Relaxed structures: amorphous SiO2/HfO2 with an oxide layer of 50% Ca and 50% Gd

Each slab has the added oxide between SiO2 below and HfO2 above. Learned potentials melted, quenched and relaxed it. DFT then relaxed only its middle, for up to 12 steps.

A slab (Ca4Gd4Hf24O106Si24), relaxed in r2SCAN:
162
Lattice="10.5 0 0 0 10.5 0 0 0 29" pbc="T T F"
O 8.869 8.301 5.312
O 10.175 5.834 5.434
O 0.759 0.532 5.57
O 0.396 3.266 5.615
O 6.502 7.397 5.56
O 6.655 10.052 5.563
O 6.299 2.237 5.699
O 8.28 4 5.714
O 0.887 8.255 5.874
Si 10.03 7.358 6
Si 7.415 8.677 5.957
Si 9.808 4.388 6.108
O 5.803 4.938 6.112
Si 6.811 3.659 6.306
Si 0.844 1.93 6.42
Si 6.358 0.833 6.544
Si 0.954 9.727 6.556
Si 6.037 6.415 6.755
O 2.39 1.992 6.983
O 2.43 9.941 7.224
O 4.859 0.7 7.26
O 7.738 0.859 7.442
O 4.779 7.23 7.397
O 10.222 1.77 7.62
O 9.678 7.114 7.564
O 7.6 8.695 7.599
O 10.159 9.803 7.578
Si 3.263 0.778 7.694
O 9.866 4.404 7.723
O 6.827 3.411 7.902
O 7.197 6.24 7.913
Si 9.21 0.554 8.089
Si 8.287 7.394 8.332
O 2.878 5.903 8.464
O 4.265 3.652 8.721
Si 3.914 7.117 8.74
O 1.625 3.75 9.048
Si 0.07 4.218 9.141
Si 5.834 3.413 9.173
O 3.082 0.984 9.266
Si 3.008 4.497 9.257
O 2.992 8.294 9.37
O 8.958 0.404 9.669
O 0.021 5.619 9.897
O 8.609 7.438 9.905
O 6.048 2.033 9.954
O 4.983 6.828 9.977
O 9.928 3.097 10.108
O 6.144 4.561 10.288
Si 9.92 6.864 10.722
Si 2.782 0.875 10.846
O 3.488 4.813 10.811
O 0.664 7.878 10.774
Si 2.211 8.353 10.849
Si 4.996 5.511 10.951
O 2.171 9.937 11.201
Si 8.644 0.263 11.258
O 1.617 1.933 11.318
O 4.256 1.051 11.509
Si 5.827 1.519 11.488
Si 0.111 2.562 11.486
O 6.987 0.326 11.579
O 9.124 9.402 11.888
O 9.485 1.499 12.012
O 3.056 7.584 11.96
O 9.392 6.233 12.146
O 0.307 3.842 12.484
O 5.299 5.783 12.489
Ca 5.108 8.459 12.482
O 6.108 2.497 12.712
Si 10.109 5.165 13.23
Ca 3.084 5.859 13.616
Gd 6.739 4.319 13.766
O 4.352 10.241 13.781
O 0.763 6.045 13.915
Gd 8.673 8.976 13.958
O 6.688 8.155 14.103
O 8.961 4.483 14.158
O 3.924 7.756 14.659
Si 3.77 9.376 14.971
O 8.463 0.312 15.095
Ca 6.197 0.956 15.119
O 5.794 5.605 15.212
O 5.991 3.146 15.523
Ca 9.673 2.178 15.584
O 9.725 8.269 15.668
O 2.308 9.553 15.653
Gd 1.146 7.361 15.809
Hf 5.78 7.487 15.754
O 2.386 5.49 15.995
O 4.982 9.503 16.102
Hf 5.67 4.449 17
O 8.22 2.857 17.177
O 6.954 8.28 17.236
O 0.391 0.784 17.268
O 0.344 3.433 17.314
O 4.755 6.475 17.307
Gd 9.038 9.732 17.278
O 7.066 0.46 17.525
O 7.415 5.522 17.545
O 0.163 5.977 17.514
O 3.865 0.895 17.613
O 3.823 3.815 17.561
Hf 1.964 4.634 17.691
Hf 2.129 10.199 17.68
Hf 9.142 4.491 17.938
O 0.9 8.585 17.877
Hf 5.452 9.85 18.104
O 3.528 8.851 18.305
O 5.9 3.146 18.691
Hf 7.504 1.893 18.931
Hf 0.34 1.961 19.024
Hf 4.03 2.303 19.012
Hf 7.272 7.068 18.976
O 8.953 8.268 18.98
Hf 4.093 7.097 19.078
Hf 0.13 7.228 19.101
O 2.09 3.09 19.186
O 2.193 6.092 19.27
O 9.156 0.632 19.4
O 9.195 3.201 19.447
O 5.729 8.38 19.438
O 1.899 0.518 19.5
O 9.082 5.841 19.544
O 5.584 0.76 19.57
O 5.644 5.833 19.591
O 0.363 1.808 21.145
O 3.867 1.803 21.145
O 7.372 1.807 21.149
O 0.367 7.059 21.157
O 3.869 7.054 21.154
O 7.375 7.056 21.153
O 3.867 4.527 21.343
O 7.372 4.53 21.348
O 0.371 9.778 21.345
O 3.872 9.776 21.339
O 7.375 9.779 21.343
O 0.37 4.531 21.353
Hf 2.122 0.393 21.625
Hf 5.623 0.394 21.628
Hf 9.122 0.398 21.631
Hf 2.12 5.645 21.64
Hf 5.619 5.644 21.634
Hf 9.121 5.648 21.641
Hf 0.369 3.056 22.735
Hf 3.868 3.056 22.73
Hf 7.369 3.058 22.735
Hf 0.372 8.312 22.74
Hf 3.873 8.31 22.735
Hf 7.374 8.31 22.735
O 2.117 1.763 23.096
O 5.619 1.763 23.101
O 9.119 1.765 23.106
O 2.122 7.017 23.111
O 5.624 7.014 23.106
O 9.121 7.018 23.115
O 2.121 4.205 23.168
O 5.616 4.205 23.158
O 9.119 4.207 23.167
O 2.124 9.459 23.158
O 5.623 9.457 23.156
O 9.123 9.461 23.163

A slab (Ca4Gd4Hf24O106Si24), relaxed in r2SCAN:
162
Lattice="10.5 0 0 0 10.5 0 0 0 29" pbc="T T F"
O 3.032 5.545 5.319
O 3.666 2.724 5.396
O 1.016 7.548 5.353
O 10.329 9.98 5.544
O 8.821 7.913 5.62
O 6.169 8.656 5.744
O 4.324 0.111 5.78
O 1.853 0.997 5.927
O 9.912 2.078 6.04
O 6.963 6.157 5.984
Si 2.386 6.914 6.001
O 3.54 8.05 5.981
Si 10.304 8.427 6.022
Si 3.625 4.202 6.085
Si 3.38 1.358 6.247
Si 7.364 7.682 6.287
Si 4.714 9.126 6.325
Si 0.332 0.782 6.363
O 7.902 3.769 6.472
O 5.187 4.408 6.453
O 10.488 4.592 6.764
Si 6.7 4.818 6.83
Si 9.413 3.357 6.908
O 2.556 3.998 7.309
O 1.871 6.428 7.485
Si 1.29 4.928 7.72
O 10.494 8.426 7.652
O 3.558 1.579 7.854
O 7.48 7.823 7.887
O 4.841 9.188 7.926
O 0.295 0.471 7.966
O 6.757 5.049 8.441
O 9.469 2.91 8.468
Si 10.331 9.633 8.742
O 4.723 3.605 9.068
Si 4.024 2.163 9.249
O 0.914 4.576 9.232
O 8.811 9.563 9.31
Si 7.558 8.523 9.357
Si 4.811 9.811 9.45
Si 10.193 3.63 9.737
Si 6.026 4.348 9.717
O 4.93 0.92 9.77
O 0.852 9.279 9.923
O 6.256 9.296 9.93
O 2.787 2.477 10.193
O 3.502 9.294 10.279
O 9.205 4.706 10.442
O 7.633 7.35 10.474
O 6.888 3.277 10.618
O 5.598 5.589 10.678
O 0.247 2.519 10.777
Si 2.024 9.456 11.023
Si 1.732 2.06 11.322
Si 6.518 6.677 11.482
O 1.855 0.479 11.566
Si 9.016 5.059 11.999
O 7.941 1.268 12.14
Si 7.288 2.748 12.136
O 1.821 8.474 12.275
O 7.604 5.809 12.372
O 5.609 7.543 12.466
O 2.052 2.823 12.684
O 8.665 3.602 12.715
O 10.237 5.691 12.774
O 8.776 9.391 13.072
O 6.131 3.103 13.17
Si 8.482 0.437 13.478
Gd 10.392 7.787 13.605
Ca 3.518 7.777 13.73
Ca 3.97 3.349 13.786
Ca 6.746 8.71 14.035
Gd 0.332 3.138 14.164
O 9.749 1.107 14.274
O 7.178 0.448 14.473
Ca 7.653 4.809 14.621
O 1.621 7.026 14.721
O 8.352 6.963 14.857
O 2.195 4.112 15.117
O 4.363 6.027 15.314
O 9.56 4.205 15.549
O 3.959 1.884 15.553
O 3.918 8.981 15.591
O 9.878 8.775 15.717
O 6.011 3.915 15.895
Gd 6.064 1.459 16.112
Hf 2.273 5.896 16.146
Si 8.538 7.936 16.145
O 0.81 2.268 16.248
O 7.104 8.763 16.218
Si 5.01 5.061 16.459
Gd 10.235 0.279 16.57
Hf 2.728 2.774 16.785
O 3.648 4.533 17.161
O 8.113 2.45 17.286
Hf 9.961 3.639 17.387
Hf 3.49 9.058 17.421
O 1.071 4.96 17.567
O 1.777 10.259 17.635
O 5.87 5.593 17.727
O 2.496 7.25 17.701
O 8.528 7.471 17.685
O 5.352 10.448 17.729
O 8.483 10.299 17.915
O 5.241 2.541 18.078
O 8.605 4.87 18.162
Hf 6.897 8.925 18.282
Hf 6.901 3.709 18.382
O 4.965 8.07 18.469
O 10.33 1.945 18.637
O 2.582 2.317 18.704
Hf 1.615 0.784 19.422
Hf 1.518 6.073 19.362
O 0.096 7.405 19.416
Hf 8.709 1.027 19.462
Hf 5.253 1.076 19.456
Hf 8.89 6.425 19.468
Hf 5.305 6.407 19.551
O 7.107 7.519 19.726
O 7.075 2.263 19.773
O 3.475 5.526 19.901
O 6.837 10.259 19.909
O 3.481 10.436 19.867
O 10.446 4.931 19.982
O 6.77 4.972 19.995
O 10.364 10.381 20.028
O 1.674 0.984 21.59
O 5.181 0.986 21.585
O 8.684 0.981 21.594
O 1.67 6.232 21.591
O 5.179 6.231 21.587
O 8.675 6.231 21.59
O 1.674 3.707 21.779
O 5.177 3.71 21.78
O 8.675 3.703 21.78
O 1.678 8.96 21.782
O 5.182 8.961 21.77
O 8.684 8.956 21.782
Hf 3.425 4.828 22.072
Hf 6.928 4.828 22.074
Hf 10.423 4.826 22.072
Hf 3.431 10.079 22.069
Hf 6.935 10.079 22.069
Hf 10.431 10.079 22.08
Hf 1.676 2.243 23.171
Hf 5.178 2.244 23.169
Hf 8.677 2.243 23.175
Hf 1.675 7.493 23.171
Hf 5.178 7.496 23.164
Hf 8.677 7.491 23.172
O 3.433 0.955 23.536
O 6.929 0.956 23.538
O 3.426 6.207 23.537
O 6.928 6.206 23.543
O 10.425 6.202 23.543
O 10.431 0.954 23.551
O 3.426 3.396 23.599
O 6.926 3.397 23.604
O 10.425 3.395 23.6
O 3.432 8.646 23.593
O 6.926 8.647 23.594
O 10.428 8.644 23.607

A slab (Ca4Gd4Hf24O106Si24), relaxed in r2SCAN:
162
Lattice="10.5 0 0 0 10.5 0 0 0 29" pbc="T T F"
O 9.397 2.346 5.241
O 8.346 4.826 5.248
O 0.727 4.237 5.274
Si 9.644 3.925 5.643
O 1.41 1.772 5.71
O 10.32 10.194 5.732
O 3.377 3.662 5.918
O 6.551 6.678 5.854
Si 10.37 1.303 6.027
Si 1.814 3.294 6.121
O 2.364 9.515 6.236
Si 7.235 5.285 6.364
O 6.019 4.172 6.509
O 4.699 8.564 6.46
Si 0.819 9.331 6.686
O 4.219 6.012 6.779
Si 5.361 7.169 6.846
Si 4.443 4.417 6.902
O 0.429 7.787 7.015
O 9.6 4.135 7.229
Si 3.451 9.07 7.364
O 9.992 1.498 7.608
O 1.483 3.366 7.719
O 7.773 5.666 7.874
O 2.749 7.837 8.201
O 0.869 9.965 8.186
Si 0.24 4.218 8.348
O 4.112 3.984 8.427
Si 1.226 7.245 8.363
O 5.928 7.349 8.374
O 4.053 10.207 8.367
O 0.948 5.666 8.459
Si 10.428 0.563 8.862
Si 7.281 6.707 8.951
O 8.176 8.005 9.266
O 6.501 10.086 9.312
O 9.045 10.457 9.364
O 10.058 3.891 9.717
O 0.563 7.712 9.83
Si 7.886 9.497 9.848
Si 4.936 10.045 9.753
Si 3.977 4.38 10.02
O 0.638 1.281 10.101
O 7.201 5.678 10.221
O 4.424 5.923 10.309
O 4.717 8.622 10.496
O 2.451 4.155 10.585
Ca 8.263 3.443 10.744
O 4.717 0.797 10.754
O 5.02 3.408 10.838
Si 4.627 7.219 11.322
Si 10.488 7.274 11.286
O 7.988 9.459 11.466
Si 5.396 2.01 11.624
O 8.902 6.988 11.568
Si 0.587 1.516 11.718
Si 7.516 6.191 11.748
O 7.015 1.853 11.793
Si 1.39 4.401 11.818
O 0.679 5.887 11.786
O 0.264 3.15 12.019
O 6.144 6.996 12.132
O 0.03 8.645 12.236
O 9.727 0.74 12.258
O 3.511 7.258 12.413
O 1.865 1.04 12.472
Si 9.262 9.686 12.464
O 7.894 4.909 12.632
O 4.969 2.027 13.187
O 2.183 4.343 13.214
Ca 2.864 2.223 13.916
O 8.64 9.572 13.959
Gd 7.155 1.274 14.072
Ca 3.447 5.977 14.077
Gd 8.943 4.383 14.546
O 7.092 3.361 14.791
O 9.303 1.956 15.152
O 3.506 3.961 15.474
O 4.257 7.775 15.536
O 1.345 2.572 15.642
O 8.599 6.469 15.61
Ca 6.476 7.369 15.611
O 5.547 1.297 15.676
Gd 9.735 8.639 15.714
Hf 5.362 3.354 15.815
Si 0.107 1.619 16.01
O 2.045 6.388 15.975
O 0.596 0.045 16.186
O 5.742 5.326 16.247
O 10.245 4.649 16.442
Hf 1.752 4.387 16.503
Si 3.137 7.442 16.614
O 8.17 9.753 16.658
O 2.495 8.731 17.42
Gd 5.423 0.5 17.745
O 10.411 1.852 17.699
Hf 8.984 5.844 17.678
O 10.189 7.444 17.651
O 7.231 1.846 17.832
O 5.026 3.266 17.777
O 3.777 6.602 17.91
O 7.014 7.042 17.853
O 3.325 1.195 17.992
Hf 8.67 0.484 18.132
Hf 1.67 0.119 18.203
Hf 5.556 5.487 18.261
O 2.071 3.845 18.376
O 7.424 4.614 18.48
O 5.059 9.07 18.763
O 10.28 9.939 18.831
O 10.016 4.799 19.073
O 7.429 10.048 19.272
Hf 3.62 2.819 19.35
Hf 0.107 3.04 19.444
Hf 3.471 8.036 19.448
Hf 6.837 2.975 19.453
Hf 0.17 8.079 19.504
Hf 6.877 8.203 19.483
O 2.033 9.452 19.74
O 5.283 1.611 19.884
O 1.735 1.758 19.902
O 8.822 2.025 19.866
O 5.124 4.246 19.869
O 1.761 6.904 19.942
O 8.782 7.248 19.893
O 5.299 6.894 19.974
O 0.022 2.905 21.568
O 3.528 2.901 21.565
O 7.028 2.903 21.566
O 0.02 8.156 21.58
O 3.527 8.153 21.577
O 7.029 8.155 21.579
O 0.029 0.377 21.766
O 3.529 0.374 21.763
O 7.03 0.375 21.766
O 0.03 5.63 21.773
O 3.53 5.628 21.769
O 7.031 5.628 21.771
Hf 1.779 1.49 22.049
Hf 5.281 1.489 22.049
Hf 8.779 1.493 22.051
Hf 1.78 6.742 22.063
Hf 5.282 6.741 22.062
Hf 8.779 6.746 22.066
Hf 0.03 4.154 23.155
Hf 3.53 4.152 23.151
Hf 7.031 4.152 23.154
Hf 0.028 9.409 23.161
Hf 3.53 9.408 23.158
Hf 7.03 9.407 23.16
O 1.779 2.86 23.519
O 5.279 2.859 23.521
O 8.778 2.86 23.526
O 1.777 8.113 23.533
O 5.279 8.112 23.534
O 8.777 8.114 23.541
O 1.781 0.055 23.58
O 5.278 0.055 23.581
O 8.78 0.057 23.583
O 1.783 5.3 23.585
O 5.28 5.299 23.584
O 8.781 5.301 23.587

A slab (Ca4Gd4Hf24O106Si24), relaxed in r2SCAN:
162
Lattice="10.5 0 0 0 10.5 0 0 0 29" pbc="T T F"
O 6.332 1.3 5.246
O 9.19 0.723 5.267
O 3.861 0.31 5.409
O 1.359 10.039 5.492
O 3.289 8.157 5.673
O 3.444 5.372 5.825
Si 7.74 1.018 6.02
Si 10.483 0.13 6.138
Si 4.929 1.329 6.1
Si 2.856 9.693 6.055
O 4.402 2.863 6.18
Si 3.821 6.833 6.452
O 5.456 6.79 6.469
O 7.414 4.981 6.739
O 1.947 3.514 6.825
Si 3.469 4.04 6.775
O 8.003 7.577 6.835
O 7.447 10.14 6.802
O 0.426 1.409 7.008
O 7.867 2.301 7.007
O 9.841 3.925 6.973
O 9.927 9.384 7.011
Si 6.879 6.454 7.164
Si 0.567 2.962 7.399
Si 8.284 3.799 7.435
Si 8.409 9.022 7.44
O 5.157 0.792 7.633
O 3.045 9.826 7.686
O 3.082 6.84 7.93
O 3.98 4.497 8.28
O 5.314 8.679 8.453
Si 4.472 10.071 8.459
O 6.716 6.516 8.783
O 0.556 2.949 9.017
O 8.104 3.951 9.026
O 8.279 9.181 9.032
Si 3.347 5.736 9.083
Si 5.717 7.504 9.543
O 6.093 2.341 9.948
O 4.407 0.198 9.963
O 2.24 5.045 10.042
O 4.456 6.51 10.058
Si 7.405 3.268 10.34
Si 0.983 3.887 10.283
O 9.257 7.133 10.296
Si 8.296 8.425 10.477
O 10.271 4.812 10.732
O 6.623 8.042 10.783
Si 5.336 1.237 10.886
O 8.533 2.54 11.134
O 6.679 4.466 11.31
O 1.569 2.951 11.461
Si 9.869 6.183 11.495
O 6.388 0.355 11.713
O 8.719 9.225 11.76
O 4.385 2.122 11.94
Gd 4.248 5.445 12.287
O 0.359 0.642 12.441
Ca 8.529 0.866 12.424
O 0.542 6.758 12.396
O 8.572 5.965 12.469
O 4.078 7.672 12.46
Si 1.02 2.044 12.725
Si 7.346 4.972 12.746
Gd 5.99 9.071 13.022
Ca 0.097 8.89 13.111
O 6.06 5.725 13.416
Si 4.024 1.518 13.452
O 0.043 3.088 13.54
O 4.347 10.477 13.471
O 7.858 3.76 13.644
O 2.367 1.844 13.715
Si 3.443 7.674 13.976
O 3.373 6.031 14.233
O 2.028 8.33 14.33
Si 9.128 3.071 14.428
O 7.7 8.729 14.386
O 8.637 1.574 14.638
O 4.685 2.435 14.62
Ca 0.788 5.584 14.918
O 4.685 8.232 14.893
O 10.075 7.863 15.218
Si 8.44 7.829 15.542
O 9.521 4.031 15.655
O 7.756 6.339 15.696
O 0.492 0.27 15.808
Gd 5.518 6.184 15.765
O 2.125 3.844 15.852
Hf 1.95 1.74 15.982
O 2.944 10.468 16.095
O 5.898 0.41 16.202
Hf 1.363 8.985 16.199
Ca 8.506 0.308 16.501
Hf 5.467 2.34 16.482
O 6.047 4.262 16.579
Hf 4.627 9.488 16.743
O 8.163 8.586 16.958
O 0.964 6.053 17.182
O 2.985 8.145 17.162
Gd 8.171 4.448 17.302
O 3.653 2.226 17.41
O 5.59 7.72 17.407
O 7.382 2.227 17.472
O 0.831 2.438 17.463
Hf 1.992 4.394 17.777
O 0.293 8.554 17.828
O 3.493 5.595 18.363
O 8.544 6.269 18.476
O 4.221 10.054 18.616
Hf 7.287 8.096 18.767
O 7.104 10.051 18.836
O 9.549 0.601 18.87
Hf 10.461 6.561 18.921
O 0.287 4.552 18.989
Hf 3.72 7.443 18.966
O 1.698 0.484 19.312
Hf 3.626 1.303 19.311
Hf 7.395 1.404 19.33
Hf 0.271 2.286 19.32
Hf 0.275 9.628 19.45
O 5.507 2.156 19.627
O 2.208 2.921 19.746
O 8.859 2.844 19.796
O 5.528 7.832 19.837
O 1.847 7.951 19.782
O 9.196 8.256 19.83
O 0.26 1.427 21.423
O 3.757 1.428 21.425
O 7.259 1.427 21.424
O 0.261 6.678 21.428
O 3.758 6.677 21.428
O 7.256 6.679 21.428
O 0.258 3.949 21.616
O 3.758 3.949 21.621
O 7.259 3.949 21.619
O 0.258 9.198 21.619
O 3.761 9.201 21.617
O 7.257 9.199 21.622
Hf 2.007 2.831 21.909
Hf 5.508 2.832 21.909
Hf 9.008 2.831 21.909
Hf 2.009 8.082 21.912
Hf 5.507 8.08 21.915
Hf 9.008 8.081 21.913
Hf 0.259 0.166 23.005
Hf 3.76 0.166 23.006
Hf 7.259 0.164 23.007
Hf 0.259 5.415 23.007
Hf 3.757 5.415 23.01
Hf 7.258 5.415 23.008
O 5.509 1.449 23.376
O 2.007 1.455 23.381
O 9.008 1.451 23.377
O 2.005 4.264 23.435
O 5.509 4.26 23.438
O 9.009 4.262 23.436
O 2.008 6.705 23.384
O 5.505 6.7 23.384
O 9.008 6.702 23.382
O 2.01 9.515 23.434
O 5.507 9.509 23.443
O 9.009 9.511 23.439

A slab (Ca4Gd4Hf24O106Si24), relaxed in r2SCAN:
162
Lattice="10.5 0 0 0 10.5 0 0 0 29" pbc="T T F"
O 3.067 4.83 5.342
O 4.667 7.1 5.41
O 5.625 4.54 5.462
O 2.52 8.545 5.537
O 5.421 1.825 5.723
O 1.335 2.779 5.751
O 0.708 10.421 5.794
Si 4.436 5.567 5.856
O 0.04 7.7 5.872
O 4.965 9.688 5.854
O 9.241 5.176 5.982
Si 4.02 8.399 6.146
O 3.071 0.876 6.243
O 7.597 3.036 6.221
Si 5.995 3.208 6.327
Si 1.106 8.886 6.254
Si 1.522 1.25 6.357
Si 2.011 4.146 6.384
Si 4.64 0.647 6.488
Si 10.241 6.297 6.65
O 1.077 5.396 6.838
Si 8.636 4.002 6.952
O 4.352 5.691 7.477
O 9.753 3.099 7.693
O 2.792 3.655 7.737
O 3.855 8.33 7.776
O 1.115 1.322 7.902
O 5.402 3.393 7.851
O 1.316 8.785 7.881
O 5.012 0.699 8.072
O 7.817 4.798 8.108
O 9.558 6.74 8.069
Si 4.153 4.334 8.336
Si 10.461 2.067 8.71
Si 2.661 8.774 8.798
Si 8.626 5.834 9.037
O 9.496 0.905 9.273
Si 4.766 10.441 9.491
O 5.745 9.159 9.602
O 3.167 10.069 9.565
O 7.562 6.935 9.707
O 3.853 4.828 9.804
O 2.708 7.466 9.843
O 0.553 3.005 9.912
O 9.492 5.09 10.196
Si 6.908 8.291 10.437
O 8.111 9.431 10.434
Si 8.533 0.478 10.494
O 7.352 1.604 10.462
Si 2.98 6.031 10.507
O 4.876 0.996 10.734
Si 0.286 4.317 10.842
O 1.548 5.385 10.869
Si 6.054 1.894 11.376
O 5.699 3.484 11.363
O 3.994 5.993 11.829
O 6.235 7.961 11.843
O 9.24 0.746 11.93
O 1.448 0.531 11.971
Si 4.744 4.497 12.255
O 0.171 3.923 12.395
Si 0.081 0.226 12.708
O 3.475 3.652 12.705
O 6.423 1.397 12.897
O 2.502 8.061 13.146
O 10.436 9.151 13.156
O 5.822 5.124 13.295
Gd 2.428 1.84 13.399
Gd 4.684 7.732 13.442
Ca 9.096 2.994 13.642
Ca 1.895 5.254 13.612
O 4.142 0.71 14.027
O 0.049 1.229 14.023
Si 1.18 8.405 13.982
Si 5.722 0.644 14.214
O 8.33 5.136 14.236
O 0.545 6.978 14.531
O 6.176 9.602 14.516
Si 6.765 5.35 14.589
O 3.733 5.95 14.706
O 6.679 6.957 14.996
O 2.071 3.278 15.126
O 1.363 9.414 15.263
Gd 9.092 6.875 15.45
O 6.348 1.48 15.464
O 4.25 8.294 15.729
O 6.364 4.36 15.814
Ca 9.975 0.559 16.057
O 8.997 2.894 16.102
Hf 6.167 8.652 16.374
Hf 4.003 6.351 16.547
O 8.372 8.807 16.612
Hf 7.057 2.74 16.749
Hf 2.588 2.969 16.935
Gd 2.694 9.431 16.941
O 3.452 1.118 17.077
O 8.968 5.58 17.228
O 0.83 2.091 17.43
O 3.95 4.471 17.381
O 5.693 6.957 17.439
O 8.138 0.973 17.747
O 1.196 4.674 17.67
O 2.583 7.207 17.738
Hf 9.937 3.654 17.775
O 5.118 9.624 17.881
O 0.543 10.077 17.862
O 5.719 2.533 18.441
O 7.974 3.606 18.512
Hf 9.174 9.016 18.505
O 10.453 7.611 18.63
Hf 4.542 0.851 18.87
Hf 8.083 5.781 19.013
Hf 1.275 6.16 18.971
O 7.713 7.73 19.055
Hf 0.947 0.998 19.192
O 3.167 2.568 19.171
Hf 4.485 4.063 19.277
Hf 8.037 1.727 19.524
O 9.997 2.456 19.467
Ca 5.403 7.794 19.534
O 2.796 0.038 19.667
O 6.184 5.305 19.747
O 9.905 5.25 19.71
O 9.616 0.06 19.833
O 2.991 5.398 19.814
O 6.376 0.428 19.862
O 1.095 3.784 21.41
O 4.592 3.782 21.412
O 8.092 3.783 21.41
O 1.094 9.034 21.408
O 4.592 9.033 21.409
O 8.094 9.033 21.407
O 1.095 1.061 21.603
O 4.594 1.06 21.604
O 8.093 1.06 21.602
O 1.095 6.311 21.604
O 4.594 6.309 21.607
O 8.095 6.31 21.602
Hf 2.843 5.196 21.895
Hf 6.344 5.196 21.895
Hf 9.844 5.197 21.894
Hf 2.843 10.447 21.893
Hf 6.343 10.447 21.892
Hf 9.844 10.448 21.892
Hf 1.095 2.532 22.993
Hf 4.594 2.532 22.994
Hf 8.094 2.532 22.993
Hf 1.094 7.784 22.993
Hf 4.595 7.782 22.994
Hf 8.095 7.783 22.991
O 2.845 1.385 23.418
O 6.344 1.387 23.417
O 9.843 1.385 23.416
O 2.841 3.827 23.37
O 6.343 3.828 23.369
O 9.844 3.826 23.366
O 2.844 6.636 23.419
O 6.345 6.638 23.417
O 9.844 6.636 23.418
O 2.842 9.078 23.367
O 6.345 9.078 23.366
O 9.842 9.077 23.364

A slab (Ca4Gd4Hf24O106Si24), relaxed in r2SCAN:
162
Lattice="10.5 0 0 0 10.5 0 0 0 29" pbc="T T F"
O 4.816 9.271 5.362
O 5.303 1.534 5.488
O 2.946 6.941 5.585
O 7.318 10.379 5.573
O 1.127 8.597 5.676
O 5.71 4.229 5.789
Si 5.718 0.02 5.935
O 1.994 0.681 6.005
O 5.503 6.865 6.07
Si 4.252 7.87 6.077
O 0.053 6.23 6.152
O 3.381 3.003 6.336
O 7.854 5.862 6.288
Si 1.434 7.113 6.271
O 9.991 10.393 6.279
O 0.699 2.908 6.445
Si 5.011 2.874 6.37
Si 1.025 9.971 6.504
Si 8.499 0.38 6.585
O 8.59 2.023 6.562
Si 6.28 5.552 6.576
Si 2.096 2.129 6.761
Si 9.253 5.872 7.12
Si 9.8 2.844 7.292
O 3.852 8.416 7.544
O 5.594 0.103 7.559
O 9.397 4.352 7.659
O 5.571 2.79 7.915
O 1.685 7.072 7.89
O 1.512 9.627 8.034
O 8.112 10.235 8.028
O 6.005 5.307 8.177
O 2.183 1.842 8.366
O 9.069 6.907 8.383
Si 2.499 8.381 8.426
O 10.091 1.973 8.629
Si 6.66 10.375 8.74
Si 5.738 3.947 9.053
O 6.865 8.657 9.207
Si 0.936 1.632 9.445
Si 8.166 7.7 9.527
O 4.387 4.093 9.911
O 7.033 3.888 10.041
O 2.642 8.371 10.026
O 0.649 0.186 10.105
O 6.255 0.623 10.114
O 9.341 8.622 10.235
O 1.896 4.984 10.346
O 9.707 4.553 10.352
O 7.87 6.457 10.586
O 1.091 2.618 10.7
Si 9.828 10.076 10.804
O 8.651 0.663 10.905
Si 8.153 4.82 10.871
Si 3.415 4.938 10.943
Si 0.639 4.159 11.023
O 3.831 6.483 11.283
Si 2.729 7.714 11.538
Si 7.174 0.41 11.605
Ca 4.662 2.128 11.786
O 7.069 9.435 12.209
O 3.514 4.022 12.261
O 1.457 7.089 12.272
O 10.26 9.651 12.289
O 8.115 4.536 12.421
O 3.297 8.944 12.507
O 6.619 1.558 12.557
O 0.581 4.378 12.613
Ca 9.703 7.396 12.57
O 3.72 0.857 13.361
Si 2.88 10.01 13.721
Ca 5.575 8.915 13.768
Si 10.289 10.16 13.85
Gd 2.415 5.13 13.881
O 1.371 10.469 14.036
O 9.438 0.962 14.171
Gd 9.445 4.287 14.206
O 3.893 6.648 14.45
O 8.864 6.344 14.46
O 9.905 8.751 14.54
O 3.436 9.508 15.154
O 5.904 0.134 15.35
O 0.854 4.806 15.4
Gd 4.127 1.568 15.515
O 3.121 3.612 15.521
Gd 7.765 1.319 15.558
O 6.239 7.963 15.781
Hf 8.777 7.653 15.92
O 5.949 2.669 16.08
O 8.752 3.436 16.16
Hf 4.675 6.732 16.181
O 8.142 9.522 16.347
O 5.721 5.186 16.646
Hf 1.979 4.357 17.012
Hf 5.881 9.579 17.078
Ca 2.053 9.457 17.236
Si 5.704 3.73 17.276
O 10.232 8.062 17.311
O 3.148 5.954 17.403
O 8.064 6.364 17.448
O 4.047 0.468 17.528
O 7.373 0.771 17.749
O 4.383 8.206 17.674
O 0.127 0.306 17.77
Hf 8.92 4.507 17.831
O 0.265 5.288 17.892
O 4.366 3.297 18.118
O 1.777 2.729 18.232
Hf 8.989 9.667 18.227
O 6.936 3.656 18.389
O 6.966 8.825 18.611
O 9.305 2.925 19.031
O 1.943 8.151 19.038
Hf 3.773 1.651 19.131
Hf 0.396 1.641 19.201
Hf 0.305 6.949 19.166
Hf 3.553 6.943 19.22
Hf 7.453 1.905 19.339
Hf 7.406 7.025 19.32
O 9.204 8.214 19.597
O 5.582 1.017 19.745
O 5.535 6.234 19.663
O 2.117 0.645 19.769
O 9.011 0.551 19.797
O 8.962 5.676 19.761
O 2.046 5.751 19.817
O 0.312 1.795 21.393
O 3.812 1.8 21.387
O 7.308 1.796 21.389
O 0.309 7.045 21.398
O 3.814 7.049 21.395
O 7.31 7.046 21.398
O 0.313 4.519 21.589
O 3.807 4.523 21.59
O 7.308 4.522 21.589
O 0.309 9.77 21.584
O 3.808 9.774 21.593
O 7.31 9.768 21.588
Hf 2.058 0.386 21.874
Hf 5.561 0.383 21.875
Hf 9.059 0.384 21.875
Hf 2.059 5.634 21.882
Hf 5.558 5.636 21.883
Hf 9.061 5.635 21.88
Hf 0.31 3.049 22.976
Hf 3.809 3.046 22.975
Hf 7.307 3.048 22.973
Hf 0.31 8.302 22.977
Hf 3.809 8.299 22.979
Hf 7.31 8.297 22.98
O 2.067 1.753 23.348
O 5.561 1.753 23.347
O 9.052 1.756 23.345
O 2.058 4.193 23.408
O 5.555 4.194 23.403
O 9.061 4.196 23.4
O 2.066 7.006 23.351
O 5.56 7.003 23.357
O 9.061 7.005 23.353
O 2.055 9.447 23.402
O 5.561 9.443 23.401
O 9.06 9.447 23.401
